Relaxed point defects in PdP4F12 (I-43m)

Each is one defect in a periodic cell, named by the atoms that it adds and removes. Nearby atoms may have rearranged, and its site needn't be the most stable one. Unless it was free, the lattice is the bulk crystal's, which may come from another functional.

One interstitial Na atom (F48NaP16Pd4, charge -2, atomic moments summing to 0.5 μB), loosely relaxed in r2SCAN+rVV10:
69
Lattice="-8.0597 -8.0597 0 -8.0597 0 -8.0597 0 -8.0597 -8.0597" pbc="T T T"
P -14.793 -14.846 -14.801
P -9.365 -9.272 -14.774
F -9.447 -10.829 -14.698
P -13.353 -11.051 -13.355
F -6.891 -6.9 -13.253
F -9.316 -8.991 -13.232
Pd -12.137 -12.399 -12.117
Na -11.738 -8.242 -11.583
F -9.311 -11.194 -11.108
F -6.948 -9.327 -10.99
F -9.257 -5.906 -10.958
P -10.883 -10.843 -10.899
F -5.111 -7.141 -10.675
P -5.233 -5.569 -10.704
F -6.795 -5.484 -10.735
F -9.922 -7.974 -10.463
P -14.761 -9.401 -9.46
F -13.192 -9.207 -9.507
P -9.408 -6.582 -9.519
F -6.698 -2.902 -9.451
P -6.894 -9.407 -9.424
P -9.271 -14.807 -9.253
F -10.949 -11.251 -9.329
F -7.128 -10.953 -9.285
F -5.329 -9.444 -9.277
F -10.966 -6.34 -9.265
F -5.093 -5.359 -9.151
F -9.035 -13.284 -9.061
F -2.747 -6.784 -8.979
F -9.047 -5.12 -8.846
Pd -16.002 -8.166 -8.086
Pd -8.087 -8.051 -8.111
F -9.204 -10.94 -7.05
F -10.972 -9.385 -7.005
F -6.939 -13.303 -6.865
F -5.155 -10.936 -6.86
P -9.402 -9.387 -6.915
F -2.835 -8.992 -6.904
F -5.2 -7.186 -6.915
F -10.866 -5.233 -6.881
F -5.28 -2.799 -6.934
P -6.738 -6.897 -6.771
F -13.233 -6.797 -6.822
F -3.402 -4.95 -6.773
F -6.633 -5.332 -6.67
F -1.472 -6.143 -6.251
F -10.757 -7.07 -5.386
P -2.614 -5.181 -5.416
P -5.39 -2.644 -5.368
F -5.311 -1.067 -5.359
F -9.306 -9.335 -5.345
P -10.768 -5.494 -5.344
F -6.963 -2.755 -5.317
F -6.86 -10.9 -5.233
F -6.833 -7.164 -5.219
F -9.206 -5.329 -5.228
F -5.016 -9.474 -5.035
F -3.299 -6.6 -4.962
Pd -4.208 -3.785 -3.9
F -7.012 -5.224 -3.025
F -6.936 -9.2 -2.94
F -5.28 -6.778 -2.861
F -9.333 -6.776 -2.757
P -5.462 -5.17 -2.764
F -1.189 -2.793 -2.838
P -2.75 -2.632 -2.678
F -2.759 -1.053 -2.73
F -5.521 -5.185 -1.187
F -2.782 -2.76 -1.11

One interstitial Na atom (F48NaP16Pd4, atomic moments summing to 0.6 μB), loosely relaxed in r2SCAN+rVV10:
69
Lattice="-8.0597 -8.0597 0 -8.0597 0 -8.0597 0 -8.0597 -8.0597" pbc="T T T"
P -14.808 -14.789 -14.788
P -9.395 -9.349 -14.78
P -13.408 -10.841 -13.381
F -9.457 -9.148 -13.217
F -6.87 -6.789 -13.232
Pd -12.215 -12.318 -12.197
Na -11.619 -8.135 -11.584
F -9.343 -6.595 -11.068
F -9.319 -11.25 -11.037
P -10.864 -10.98 -10.882
F -6.985 -9.313 -10.945
F -5.277 -7.023 -10.78
F -6.911 -5.315 -10.785
P -5.362 -5.464 -10.732
F -10.049 -8.591 -10.169
P -9.482 -6.902 -9.505
P -6.818 -9.403 -9.386
F -5.245 -9.413 -9.364
P -14.769 -9.34 -9.38
F -13.205 -9.126 -9.45
F -11.065 -6.681 -9.383
P -9.304 -14.844 -9.311
F -10.996 -11.23 -9.33
F -7.012 -10.956 -9.257
F -6.698 -2.839 -9.331
F -2.801 -6.858 -9.209
F -5.175 -5.28 -9.193
F -9.134 -13.307 -9.129
F -9.207 -5.345 -9.142
Pd -8.021 -8.093 -8.038
Pd -8.01 -0.052 -8.007
F -9.279 -10.953 -7.046
F -10.944 -9.284 -7.046
F -2.868 -9.172 -6.987
F -3.015 -5.13 -6.966
F -6.899 -13.242 -6.895
F -5.233 -10.722 -6.872
P -9.389 -9.398 -6.857
F -10.858 -5.335 -6.911
F -5.23 -2.664 -6.907
F -5.213 -6.968 -6.821
F -13.251 -6.802 -6.843
P -6.777 -6.77 -6.758
F -6.756 -5.196 -6.737
F -9.349 -2.848 -6.724
P -10.773 -5.472 -5.364
P -2.806 -5.186 -5.426
F -1.25 -5.135 -5.407
P -5.346 -2.568 -5.352
F -9.389 -9.405 -5.284
F -10.808 -7.031 -5.265
F -2.931 -6.77 -5.276
F -6.9 -10.727 -5.206
F -6.908 -6.971 -5.2
F -9.233 -5.278 -5.209
F -6.902 -2.664 -5.25
F -5.212 -1.018 -5.215
F -5.015 -9.308 -4.985
Pd -4.062 -3.925 -4.063
F -5.304 -6.761 -2.952
F -6.967 -5.095 -2.996
F -6.98 -9.168 -2.853
F -9.183 -6.847 -2.807
P -5.426 -5.176 -2.803
F -1.131 -2.966 -2.832
P -2.669 -2.749 -2.694
F -2.669 -1.185 -2.713
F -5.387 -5.148 -1.247
F -2.796 -2.944 -1.152

One interstitial C atom (CF48P16Pd4, charge +2), loosely relaxed in r2SCAN+rVV10:
69
Lattice="-8.0597 -8.0597 0 -8.0597 0 -8.0597 0 -8.0597 -8.0597" pbc="T T T"
C -8.118 -8.005 -14.866
F -13.729 -15.038 -14.667
F -9.125 -10.453 -14.686
P -9.268 -9 -14.253
P -15.188 -14.909 -14.247
P -13.191 -10.95 -13.628
P -10.783 -13.45 -13.411
F -9.346 -9.042 -12.746
F -7.093 -6.78 -12.739
Pd -12.037 -12.147 -12.073
F -9.272 -6.856 -10.854
F -9.152 -11.318 -10.767
F -6.955 -9.219 -10.758
F -4.834 -6.978 -10.788
P -13.179 -13.51 -10.648
P -10.678 -11.02 -10.638
F -14.909 -10.928 -10.622
P -14.778 -9.4 -10.598
F -13.253 -9.252 -10.636
F -10.591 -9.466 -10.494
F -6.673 -5.526 -10.488
P -9.047 -15.112 -9.478
F -11.012 -6.805 -9.27
P -9.451 -6.68 -9.307
F -9.368 -5.116 -9.272
P -6.854 -9.273 -9.193
F -10.861 -11.361 -9.128
F -5.296 -9.157 -9.086
F -4.763 -5.285 -9.14
F -8.797 -13.692 -8.988
F -6.949 -10.826 -9.03
F -2.411 -7.306 -9.002
Pd -15.663 -8.511 -8.729
Pd -8.165 -7.945 -7.943
F -4.79 -11.218 -7.063
F -11.043 -9.273 -6.999
F -6.835 -5.07 -6.99
F -9.3 -10.864 -6.914
F -5.247 -6.813 -6.899
F -10.934 -5.277 -6.899
P -9.495 -9.32 -6.759
P -6.793 -6.618 -6.753
F -5.496 -2.541 -6.793
F -7.406 -13.495 -6.659
F -2.619 -8.724 -6.677
F -2.825 -5.215 -6.738
F -6.69 -11.051 -5.676
F -5.031 -9.387 -5.601
F -9.229 -5.261 -5.269
F -9.532 -9.291 -5.192
F -10.902 -6.941 -5.223
F -6.831 -6.586 -5.186
P -2.843 -5.207 -5.176
P -5.495 -2.562 -5.218
F -2.951 -6.757 -4.962
F -1.295 -5.088 -4.953
F -7.051 -2.686 -5.043
F -5.398 -1.006 -5.023
Pd -4.181 -3.877 -3.952
F -7.16 -8.978 -3.931
F -9.193 -6.899 -2.927
F -5.412 -6.732 -2.806
F -7.047 -5.056 -2.805
F -1.313 -2.642 -2.815
F -2.983 -1.003 -2.824
P -5.492 -5.166 -2.659
P -2.88 -2.558 -2.67
F -5.426 -5.138 -1.096
F -2.901 -2.612 -1.106

One interstitial C atom (CF48P16Pd4), loosely relaxed in r2SCAN+rVV10:
69
Lattice="-8.0597 -8.0597 0 -8.0597 0 -8.0597 0 -8.0597 -8.0597" pbc="T T T"
C -8.107 -7.988 -14.838
P -15.031 -15.037 -14.409
P -9.144 -9.103 -14.416
P -10.952 -13.368 -13.586
F -9.347 -9.342 -12.915
F -6.73 -6.784 -12.907
Pd -12.132 -12.067 -12.164
F -9.533 -14.046 -11.237
F -14.693 -10.041 -11.243
F -6.953 -9.201 -10.882
F -9.234 -6.849 -10.874
F -9.29 -10.935 -10.829
P -10.85 -10.819 -10.774
F -10.939 -9.257 -10.812
F -5.195 -6.818 -10.763
F -6.882 -5.18 -10.774
P -13.377 -13.318 -10.746
P -9.375 -14.495 -9.733
P -14.824 -9.605 -9.733
F -13.283 -9.463 -9.451
F -10.911 -14.628 -9.422
P -6.79 -9.327 -9.33
F -5.234 -9.184 -9.275
F -10.953 -6.914 -9.266
P -9.398 -6.762 -9.32
F -11.018 -10.998 -9.232
F -6.857 -10.886 -9.233
F -9.337 -5.204 -9.188
F -5.126 -5.051 -9.211
F -6.947 -2.994 -9.151
F -9.167 -13.054 -9.143
Pd -8.093 -8.045 -8.017
F -4.887 -10.861 -7.046
F -11.341 -5.239 -7.043
F -9.315 -10.915 -6.857
F -10.955 -9.231 -6.854
F -6.883 -5.162 -6.897
F -8.91 -2.478 -6.855
F -7.113 -13.581 -6.816
F -2.536 -8.923 -6.827
F -13.601 -7.249 -6.846
F -5.232 -6.835 -6.847
F -2.832 -5.247 -6.752
P -9.401 -9.359 -6.729
P -6.788 -6.715 -6.743
F -5.247 -2.777 -6.745
F -6.807 -10.912 -5.699
F -9.406 -5.139 -5.722
P -5.257 -10.768 -5.526
F -5.199 -9.208 -5.398
F -10.979 -6.868 -5.381
F -9.303 -9.27 -5.17
F -6.908 -6.782 -5.185
P -2.726 -5.319 -5.197
P -5.337 -2.726 -5.187
F -1.168 -5.207 -5.083
F -6.894 -2.842 -5.064
F -2.842 -6.874 -5.048
F -5.233 -1.171 -5.022
Pd -4.033 -4.028 -3.902
F -5.265 -6.913 -2.854
F -6.897 -5.197 -2.837
F -1.187 -2.831 -2.797
F -2.84 -1.138 -2.8
P -5.353 -5.365 -2.656
P -2.735 -2.688 -2.63
F -5.322 -5.345 -1.094
F -2.784 -2.731 -1.068
Pd -8.07 -8.023 -0.924

One interstitial C atom (CF48P16Pd4, charge -2), loosely relaxed in r2SCAN+rVV10:
69
Lattice="-8.0597 -8.0597 0 -8.0597 0 -8.0597 0 -8.0597 -8.0597" pbc="T T T"
P -15.137 -15.076 -15.149
P -8.958 -9.01 -14.301
C -7.918 -7.875 -13.996
P -10.789 -13.203 -13.526
P -13.17 -10.674 -13.527
F -9.481 -9.75 -13.029
F -14.385 -13.905 -12.337
Pd -12.047 -12.006 -12.147
F -14.837 -10.077 -11.297
F -10.097 -14.771 -11.207
P -13.533 -13.517 -10.964
F -6.978 -9.355 -10.838
F -5.156 -7.011 -10.781
F -9.303 -6.904 -10.83
F -9.242 -11.048 -10.681
P -10.81 -10.863 -10.661
F -10.783 -9.285 -10.737
F -6.903 -5.317 -10.244
P -14.802 -9.579 -9.795
P -9.642 -14.883 -9.698
F -13.223 -9.55 -9.705
F -9.767 -13.338 -9.407
F -4.812 -5.212 -9.419
P -6.772 -9.37 -9.295
F -5.215 -9.27 -9.28
P -9.386 -6.767 -9.284
F -9.353 -5.209 -9.199
F -10.966 -10.938 -9.096
F -6.871 -10.918 -9.077
F -2.948 -7.248 -9.074
F -10.936 -6.936 -9.131
F -6.941 -2.91 -9.112
Pd -8.035 -8.033 -7.989
F -8.661 -2.265 -7.066
F -4.661 -10.662 -6.979
F -6.793 -5.111 -7.012
F -10.87 -4.785 -6.999
F -2.319 -8.755 -6.873
F -5.133 -6.786 -6.945
F -7.253 -13.509 -6.803
F -9.214 -10.889 -6.75
P -6.682 -6.655 -6.821
F -5.247 -2.65 -6.768
P -9.308 -9.332 -6.653
F -10.866 -9.228 -6.733
F -13.582 -7.03 -6.696
F -2.686 -5.328 -6.731
F -6.654 -10.795 -5.778
F -10.888 -6.705 -5.672
F -9.208 -5.098 -5.366
F -5.106 -9.102 -5.277
F -6.759 -6.671 -5.252
P -2.705 -5.364 -5.174
P -5.334 -2.677 -5.21
F -9.173 -9.211 -5.097
F -6.878 -2.855 -5.073
F -2.869 -6.902 -4.98
F -1.187 -5.207 -4.917
F -5.207 -1.156 -4.946
Pd -4.07 -4.051 -3.954
F -2.851 -1.231 -2.878
F -5.277 -6.888 -2.815
F -6.946 -5.203 -2.784
F -1.215 -2.937 -2.808
P -5.39 -5.334 -2.682
P -2.76 -2.773 -2.662
F -5.254 -5.226 -1.132
F -2.834 -2.788 -1.106
Pd -7.821 -7.84 -1.015

One interstitial C atom (CF48P16Pd4, charge -1, atomic moments summing to 0.5 μB), loosely relaxed in r2SCAN+rVV10:
69
Lattice="-8.0597 -8.0597 0 -8.0597 0 -8.0597 0 -8.0597 -8.0597" pbc="T T T"
P -15.02 -15.029 -14.66
P -9.211 -9.145 -14.693
C -8.088 -8.056 -14.272
P -13.319 -10.79 -13.453
P -10.921 -13.369 -13.449
F -14.47 -14.515 -13.259
F -9.754 -9.665 -13.286
Pd -12.114 -12.069 -12.042
F -9.234 -10.854 -10.856
F -10.897 -9.198 -10.868
F -6.89 -9.232 -10.833
F -5.262 -6.868 -10.838
F -9.244 -6.822 -10.835
F -6.924 -5.211 -10.839
P -13.426 -13.37 -10.73
P -10.792 -10.754 -10.747
P -9.421 -14.691 -9.589
P -14.787 -9.429 -9.593
F -13.212 -9.338 -9.422
F -2.94 -6.697 -9.438
F -6.793 -2.937 -9.355
F -9.331 -13.128 -9.332
P -6.766 -9.329 -9.281
P -9.384 -6.74 -9.282
F -6.855 -10.884 -9.153
F -10.89 -10.84 -9.186
F -5.212 -9.195 -9.181
F -10.938 -6.883 -9.199
F -5.264 -5.21 -9.171
F -9.307 -5.185 -9.139
Pd -8.079 -8.039 -7.985
F -7.218 -13.558 -7.102
F -2.619 -8.836 -7.13
F -13.566 -7.282 -7.121
F -8.945 -2.564 -7.12
F -4.975 -10.964 -6.926
F -11.241 -5.168 -6.918
F -9.274 -10.906 -6.817
F -10.934 -9.24 -6.8
F -5.222 -6.827 -6.801
F -2.759 -5.317 -6.81
F -6.886 -5.165 -6.821
F -5.342 -2.708 -6.808
P -9.379 -9.352 -6.694
P -6.778 -6.719 -6.697
F -6.82 -10.912 -5.481
F -9.363 -5.198 -5.517
F -5.167 -9.227 -5.36
F -11.019 -6.871 -5.319
P -2.71 -5.34 -5.248
P -5.376 -2.688 -5.246
F -9.261 -9.248 -5.138
F -6.898 -6.819 -5.141
F -1.165 -5.196 -5.078
F -6.918 -2.831 -5.057
F -2.839 -6.881 -5.047
F -5.245 -1.146 -5.045
Pd -4.042 -4.013 -4.005
F -6.705 -9.511 -3.116
F -9.423 -6.533 -3.113
F -5.238 -6.863 -2.828
F -6.885 -5.161 -2.798
F -1.199 -2.842 -2.798
F -2.862 -1.156 -2.821
P -5.335 -5.31 -2.694
P -2.751 -2.709 -2.696
F -5.199 -5.207 -1.144
F -2.89 -2.824 -1.148
Pd -8.097 -8.054 -0.547

One interstitial C atom (CF48P16Pd4, charge +1, atomic moments summing to 0.7 μB), loosely relaxed in r2SCAN+rVV10:
69
Lattice="-8.0597 -8.0597 0 -8.0597 0 -8.0597 0 -8.0597 -8.0597" pbc="T T T"
C -8.08 -8.021 -15.217
P -9.127 -9.051 -14.553
P -15.062 -15.087 -14.547
P -10.925 -13.392 -13.633
F -9.158 -9.088 -13.03
F -6.963 -7.006 -13.024
Pd -12.12 -12.078 -12.246
F -9.697 -13.843 -11.034
F -9.273 -10.911 -10.983
F -14.491 -10.244 -11.039
F -10.955 -9.247 -10.952
P -13.399 -13.334 -10.875
P -10.833 -10.805 -10.9
F -6.967 -9.194 -10.888
F -9.222 -6.866 -10.878
F -5.21 -6.832 -10.91
F -6.901 -5.176 -10.941
P -9.479 -14.362 -9.591
P -14.708 -9.736 -9.591
F -10.956 -10.979 -9.349
P -6.794 -9.317 -9.337
F -5.236 -9.175 -9.297
F -10.948 -6.929 -9.285
P -9.391 -6.772 -9.324
F -5.197 -5.086 -9.329
F -6.864 -10.88 -9.242
F -13.245 -9.512 -9.152
F -9.334 -5.211 -9.205
F -2.882 -6.522 -9.148
F -9.16 -13.039 -8.869
F -6.957 -3.007 -8.877
Pd -8.087 -8.047 -8.006
F -4.931 -10.819 -7.102
F -11.283 -5.307 -7.093
F -9.313 -10.918 -6.859
F -2.535 -8.854 -6.873
F -13.601 -7.259 -6.875
F -6.874 -5.162 -6.883
F -8.963 -2.464 -6.869
F -7.129 -13.607 -6.85
F -10.952 -9.237 -6.84
F -5.223 -6.834 -6.847
P -9.397 -9.362 -6.726
P -6.78 -6.716 -6.737
F -2.896 -5.186 -6.7
F -5.196 -2.834 -6.693
F -6.816 -10.91 -5.687
F -9.377 -5.157 -5.717
P -5.261 -10.766 -5.576
F -5.208 -9.211 -5.396
F -10.943 -6.884 -5.364
F -9.292 -9.283 -5.163
F -6.89 -6.785 -5.174
P -2.746 -5.304 -5.15
F -1.183 -5.205 -5.088
F -6.893 -2.838 -5.064
P -5.331 -2.734 -5.14
F -2.856 -6.864 -5.049
F -5.226 -1.175 -5.025
Pd -4.037 -4.025 -3.817
F -5.305 -6.919 -2.749
F -6.927 -5.216 -2.746
F -1.161 -2.807 -2.715
F -2.803 -1.122 -2.735
P -5.37 -5.36 -2.576
P -2.721 -2.68 -2.564
Pd -8.069 -8.022 -1.263
F -5.341 -5.331 -1.014
F -2.774 -2.715 -1.001

One interstitial C atom (CF48P16Pd4, charge +3, atomic moments summing to 0.8 μB), loosely relaxed in r2SCAN+rVV10:
69
Lattice="-8.0597 -8.0597 0 -8.0597 0 -8.0597 0 -8.0597 -8.0597" pbc="T T T"
P -9.332 -9.569 -15.299
P -14.706 -14.874 -14.918
P -13.513 -10.963 -13.492
F -6.779 -6.918 -13.382
P -10.803 -13.368 -13.237
F -9.442 -9.778 -12.702
C -9.288 -8.595 -12.084
Pd -12.28 -12.207 -11.945
F -10.164 -8.677 -11.095
F -6.923 -9.546 -10.864
F -5.441 -6.983 -10.887
F -9.64 -6.135 -10.759
F -7.135 -5.322 -10.823
P -5.601 -5.458 -10.668
P -11.079 -11.303 -10.421
F -9.529 -11.25 -10.4
P -14.582 -9.364 -9.477
F -14.589 -10.917 -9.39
F -13.053 -9.11 -9.361
P -9.296 -14.821 -9.328
P -6.801 -9.416 -9.313
F -2.784 -6.87 -9.273
F -5.253 -9.336 -9.21
P -9.563 -6.402 -9.223
F -5.482 -5.412 -9.123
F -9.123 -13.322 -8.979
F -11.073 -6.653 -8.972
F -11.325 -11.431 -8.903
F -7.015 -10.904 -8.936
F -9.431 -4.918 -8.789
Pd -8.08 -7.858 -8.221
Pd -16.039 -8.2 -8.13
F -9.319 -10.737 -7.188
F -10.973 -9.04 -7.122
F -6.808 -13.345 -7.027
F -2.785 -9.385 -6.991
P -9.434 -9.2 -7.016
F -13.17 -6.94 -7
F -3.003 -5.226 -7.003
F -9.249 -3.031 -7.031
F -5.143 -11.14 -6.935
F -5.142 -2.771 -6.869
F -5.229 -6.963 -6.703
P -6.765 -6.727 -6.662
F -11.024 -5.179 -6.702
F -6.767 -5.173 -6.576
F -1.144 -5.268 -5.55
F -6.999 -10.952 -5.455
F -9.268 -9.117 -5.478
P -2.7 -5.344 -5.482
F -5.174 -9.448 -5.28
F -2.838 -6.897 -5.342
P -5.257 -2.674 -5.319
F -7.034 -7.061 -5.169
F -6.804 -2.777 -5.195
F -5.104 -1.134 -5.163
F -9.276 -5.08 -5.098
F -10.861 -6.847 -5.038
Pd -3.904 -3.979 -4.069
F -2.681 -1.02 -3.094
F -6.902 -4.917 -2.97
F -6.696 -9.202 -2.948
F -1.015 -2.697 -2.935
P -2.569 -2.558 -2.879
F -9.107 -6.696 -2.805
F -5.355 -6.71 -2.847
P -5.374 -5.151 -2.792
F -2.714 -2.556 -1.312
F -5.29 -4.992 -1.245

One interstitial C atom (CF48P16Pd4, charge +4), loosely relaxed in r2SCAN+rVV10:
69
Lattice="-8.0597 -8.0597 0 -8.0597 0 -8.0597 0 -8.0597 -8.0597" pbc="T T T"
C -8.198 -8.009 -14.877
F -13.83 -15.025 -14.769
F -9.112 -10.487 -14.669
P -15.272 -14.881 -14.299
P -9.337 -9.032 -14.27
P -13.166 -10.979 -13.594
F -9.47 -9.055 -12.764
F -7.131 -6.72 -12.792
Pd -11.893 -12.135 -12.112
F -4.597 -7.045 -11.052
F -9.017 -11.036 -10.874
F -9.414 -7.23 -10.925
F -13.362 -9.189 -10.812
F -6.877 -8.6 -10.797
P -12.939 -13.607 -10.721
P -10.552 -11.048 -10.612
F -14.769 -11.078 -10.483
P -14.822 -9.549 -10.53
F -6.43 -5.68 -10.479
F -10.698 -9.524 -10.229
P -8.938 -15.256 -9.47
P -9.651 -6.94 -9.446
F -9.432 -5.422 -9.396
P -6.757 -8.698 -9.277
F -11.165 -7.051 -9.3
F -10.542 -11.605 -9.159
F -4.469 -5.55 -9.215
F -8.574 -13.825 -9.119
F -7.061 -10.183 -9.04
F -5.249 -8.661 -9.032
F -2.316 -7.311 -8.995
Pd -15.652 -8.666 -8.652
Pd -8.204 -7.7 -7.861
F -4.831 -11.175 -7.048
F -11.157 -9.107 -7.022
F -10.829 -5.149 -7.016
F -9.185 -10.423 -6.928
F -5.098 -7.086 -6.776
F -2.649 -5.148 -6.786
F -5.694 -2.42 -6.834
F -7.512 -13.475 -6.716
F -2.691 -8.828 -6.725
F -6.716 -5.363 -6.665
P -9.684 -9.003 -6.594
P -6.579 -6.881 -6.468
F -6.647 -11.245 -5.529
F -5.187 -9.407 -5.53
F -11.109 -6.894 -5.469
P -10.728 -5.372 -5.472
F -9.166 -5.562 -5.409
P -5.519 -2.468 -5.26
P -2.794 -5.189 -5.235
F -9.779 -9.099 -5.065
F -2.909 -6.747 -5.066
F -5.278 -0.936 -5.048
F -6.623 -7.013 -4.945
F -1.279 -5.06 -4.855
F -7.046 -2.492 -4.907
Pd -4.209 -3.871 -4.063
F -7.431 -9.277 -3.817
F -7.164 -4.884 -3.115
F -9.063 -7.157 -2.929
P -5.659 -4.984 -2.721
F -1.349 -2.855 -2.661
F -2.945 -1.133 -2.652
P -2.915 -2.697 -2.629
F -5.624 -6.54 -2.471
F -5.754 -4.556 -1.227
F -3.108 -2.896 -1.096

One interstitial Ag atom (AgF48P16Pd4, charge +1), loosely relaxed in r2SCAN+rVV10:
69
Lattice="-8.0597 -8.0597 0 -8.0597 0 -8.0597 0 -8.0597 -8.0597" pbc="T T T"
Pd -7.999 -8.128 -15.857
P -14.529 -14.771 -14.939
P -9.416 -9.662 -14.932
F -14.138 -14.592 -13.416
F -9.577 -10.026 -13.401
P -10.76 -13.426 -13.302
P -13.388 -10.811 -13.294
Ag -8.527 -7.583 -13.228
Pd -12.064 -12.114 -12.015
F -9.163 -6.948 -11.013
F -10.778 -9.264 -10.889
F -6.863 -9.244 -10.912
F -6.85 -5.338 -10.876
P -13.349 -13.414 -10.696
F -9.208 -11.006 -10.741
P -10.761 -10.824 -10.703
F -5.109 -6.908 -10.732
F -13.309 -9.201 -9.381
F -10.913 -6.861 -9.439
P -9.358 -6.754 -9.429
F -9.252 -5.2 -9.44
F -6.928 -2.82 -9.374
P -14.854 -9.335 -9.33
P -6.762 -9.347 -9.342
F -10.951 -10.863 -9.153
F -6.881 -10.897 -9.22
F -5.211 -9.24 -9.22
P -9.347 -14.832 -9.134
F -5.25 -5.165 -9.145
F -9.212 -13.287 -9.025
F -2.833 -6.908 -9.035
Pd -8.09 -8.015 -8.091
F -13.086 -6.893 -7.41
F -9.235 -3.053 -7.382
F -6.736 -13.274 -7.182
F -2.858 -9.405 -7.162
F -2.917 -5.157 -6.966
F -5.339 -2.72 -7.031
F -9.23 -10.882 -6.866
F -5.243 -10.903 -6.794
P -9.369 -9.328 -6.754
F -10.929 -9.244 -6.815
F -5.234 -6.887 -6.849
F -10.851 -5.271 -6.803
F -6.867 -5.183 -6.801
P -6.787 -6.743 -6.739
P -5.446 -2.61 -5.475
P -2.871 -5.195 -5.411
F -7.007 -2.708 -5.359
F -5.34 -1.048 -5.369
F -1.291 -5.113 -5.252
F -9.209 -9.211 -5.206
F -6.914 -6.908 -5.192
F -2.944 -6.773 -5.237
F -6.882 -10.941 -5.098
F -5.222 -9.255 -5.109
F -10.886 -6.92 -5.115
F -9.207 -5.251 -5.114
Pd -4.154 -3.895 -4.169
F -5.245 -6.762 -2.899
F -1.284 -2.818 -2.921
F -7.119 -9.011 -2.752
F -6.959 -5.151 -2.805
P -5.399 -5.209 -2.817
P -2.834 -2.657 -2.822
F -2.887 -1.097 -2.814
F -9.19 -6.916 -2.613
F -5.156 -5.047 -1.287
F -2.981 -2.897 -1.289

One interstitial Ag atom (AgF48P16Pd4, charge +3), loosely relaxed in r2SCAN+rVV10:
69
Lattice="-8.0597 -8.0597 0 -8.0597 0 -8.0597 0 -8.0597 -8.0597" pbc="T T T"
P -14.712 -14.874 -14.891
P -9.288 -9.507 -14.89
P -13.476 -11.005 -13.564
F -9.164 -9.371 -13.335
F -6.834 -6.904 -13.339
Pd -12.062 -12.117 -12.145
F -6.809 -8.994 -11.008
F -9.278 -7.204 -11.024
F -5.188 -6.726 -11.005
F -9.103 -11.076 -10.892
F -10.838 -9.47 -10.935
F -6.958 -5.158 -10.903
P -13.48 -13.273 -10.755
P -10.638 -10.995 -10.73
P -9.298 -14.866 -9.535
P -14.737 -9.443 -9.457
P -6.635 -9.151 -9.481
P -9.462 -7.016 -9.501
F -6.745 -10.691 -9.359
F -10.99 -7.182 -9.361
F -2.8 -6.872 -9.403
F -9.359 -5.473 -9.417
F -9.172 -13.318 -9.327
F -13.194 -9.33 -9.323
F -5.105 -8.985 -9.34
F -6.815 -2.925 -9.305
F -10.777 -11.077 -9.193
F -5.271 -5.183 -9.217
Pd -16.039 -8.15 -8.18
Pd -8.043 -8.061 -8.041
F -6.853 -13.326 -6.953
F -5.254 -11.092 -7.037
F -10.811 -5.14 -7.035
F -2.793 -9.401 -6.896
F -13.161 -6.856 -6.892
F -9.159 -2.99 -6.943
F -9.334 -10.719 -6.786
F -11.014 -9.053 -6.787
F -5.062 -7.115 -6.822
F -6.691 -5.396 -6.766
F -5.222 -2.899 -6.793
Ag -1.475 -6.766 -6.736
P -9.483 -9.182 -6.631
P -6.59 -6.937 -6.637
F -3.085 -4.926 -6.612
P -10.659 -5.204 -5.498
F -6.952 -11.088 -5.358
F -5.42 -1.046 -5.357
F -5.225 -9.478 -5.314
F -10.87 -6.724 -5.275
F -9.122 -5.141 -5.35
F -7.029 -2.785 -5.278
P -5.485 -2.6 -5.286
F -9.339 -9.065 -5.098
F -6.71 -7.081 -5.104
P -2.989 -4.987 -5.027
F -1.41 -4.936 -4.959
F -3.09 -6.573 -4.934
Pd -4.253 -3.742 -3.778
F -9.193 -6.845 -3.024
F -6.793 -9.345 -2.944
F -5.209 -6.743 -2.813
F -1.247 -2.905 -2.812
F -7.007 -5.227 -2.69
P -5.456 -5.223 -2.569
P -2.752 -2.584 -2.555
F -2.663 -1.033 -2.647
F -5.32 -5.225 -1.019
F -2.758 -2.745 -1.007

One interstitial Ag atom (AgF48P16Pd4, charge -1), loosely relaxed in r2SCAN+rVV10:
69
Lattice="-8.0597 -8.0597 0 -8.0597 0 -8.0597 0 -8.0597 -8.0597" pbc="T T T"
Pd -8.223 -8.281 -16.035
P -14.676 -14.783 -15.086
P -9.479 -9.408 -14.605
P -13.456 -10.877 -13.395
F -6.875 -6.83 -13.443
F -9.364 -9.295 -13.037
Pd -12.139 -12.228 -12.156
F -5.289 -7.092 -11.051
F -6.943 -9.447 -10.981
F -9.382 -6.931 -10.968
F -6.967 -5.417 -11.032
P -5.415 -5.542 -10.944
F -9.37 -10.998 -10.759
F -11.104 -9.407 -10.76
P -10.93 -10.984 -10.739
F -10.808 -14.755 -9.51
P -6.744 -9.429 -9.434
F -5.183 -9.398 -9.42
P -9.328 -6.748 -9.417
F -5.293 -5.435 -9.384
F -9.278 -5.189 -9.388
P -9.244 -14.871 -9.342
P -15.023 -9.54 -9.28
F -6.94 -3.05 -9.348
F -8.967 -13.337 -9.172
F -11.124 -11.172 -9.201
F -13.426 -9.372 -9.242
F -6.951 -10.94 -9.148
F -10.858 -6.923 -9.131
Pd -7.966 -8.017 -8.154
F -9.169 -10.885 -7.072
F -2.711 -5.242 -7.087
F -5.281 -2.704 -7.068
F -10.838 -9.215 -7.026
F -6.801 -13.208 -6.921
F -5.313 -10.765 -6.887
P -9.286 -9.338 -6.902
F -5.119 -6.89 -6.867
F -10.733 -5.35 -6.904
F -6.755 -5.195 -6.893
P -6.675 -6.753 -6.815
F -13.116 -6.893 -6.748
F -2.992 -9.295 -6.602
F -9.418 -2.923 -6.606
P -2.6 -5.178 -5.519
P -5.276 -2.608 -5.497
F -1.042 -5.158 -5.412
F -5.293 -1.053 -5.365
F -9.169 -9.269 -5.348
F -6.846 -6.897 -5.266
F -2.775 -6.73 -5.28
P -10.728 -5.433 -5.347
F -6.821 -2.832 -5.308
F -6.947 -10.978 -5.202
F -10.768 -6.987 -5.204
F -9.191 -5.244 -5.129
F -5.283 -9.331 -5.02
Pd -3.844 -3.793 -4.314
F -6.627 -4.826 -2.96
F -1.031 -2.779 -3.011
P -2.589 -2.574 -2.954
F -2.609 -1 -2.975
Ag -4.936 -7.503 -2.855
P -5.061 -5.157 -2.92
F -7.017 -9.282 -2.793
F -8.894 -6.888 -2.813
F -4.742 -4.621 -1.451
F -2.728 -2.722 -1.396
F -6.159 -6.475 -0.609
